Relaxed point defects in BeCdTe2 (I-42d)

Each is one defect in a periodic cell, named by the atoms that it adds and removes. Nearby atoms may have rearranged, and its site needn't be the most stable one. Unless it was free, the lattice is the bulk crystal's, which may come from another functional.

One interstitial H atom (Be8Cd8HTe16, net moment 1 μB), relaxed in r2SCAN+rVV10 with the lattice free:
33
Lattice="6.1427 6.1351 0.0075 6.1677 -6.1599 -0.0864 0.0378 18.3535 -11.7845" pbc="T T T"
Te 7.719 19.633 -10.736
Te 7.387 13.772 -10.388
Te 11.164 16.743 -10.401
Te 4.943 16.874 -10.347
H 0.589 14.349 -9.105
Cd 3.188 12.123 -8.915
Cd 9.26 12.262 -8.926
Be 6.146 15.304 -8.886
Be 6.06 9.301 -8.627
Te 1.501 10.437 -7.406
Te 4.563 14.105 -7.427
Te 4.5 7.994 -7.314
Te 7.695 10.523 -7.338
Cd 6.129 6.115 -6.003
Be 9.234 9.196 -5.974
Be 2.974 9.21 -5.857
Cd 6.103 12.328 -5.871
Te 8.014 7.62 -4.55
Te 4.315 4.581 -4.482
Te 1.785 7.691 -4.358
Te 4.266 10.739 -4.425
Cd 6.149 9.118 -3.096
Cd 6.133 3.072 -2.953
Be 3.058 6.097 -2.985
Be 9.22 6.125 -3.027
Te 7.692 -1.374 -1.66
Te 10.807 1.165 -1.625
Te 4.6 1.195 -1.533
Te 7.681 4.935 -1.521
Be 6.173 -0.126 -0.189
Cd 9.37 3.135 -0.204
Be 0.01 0.005 -0.001
Cd 3.088 3.035 -0.001
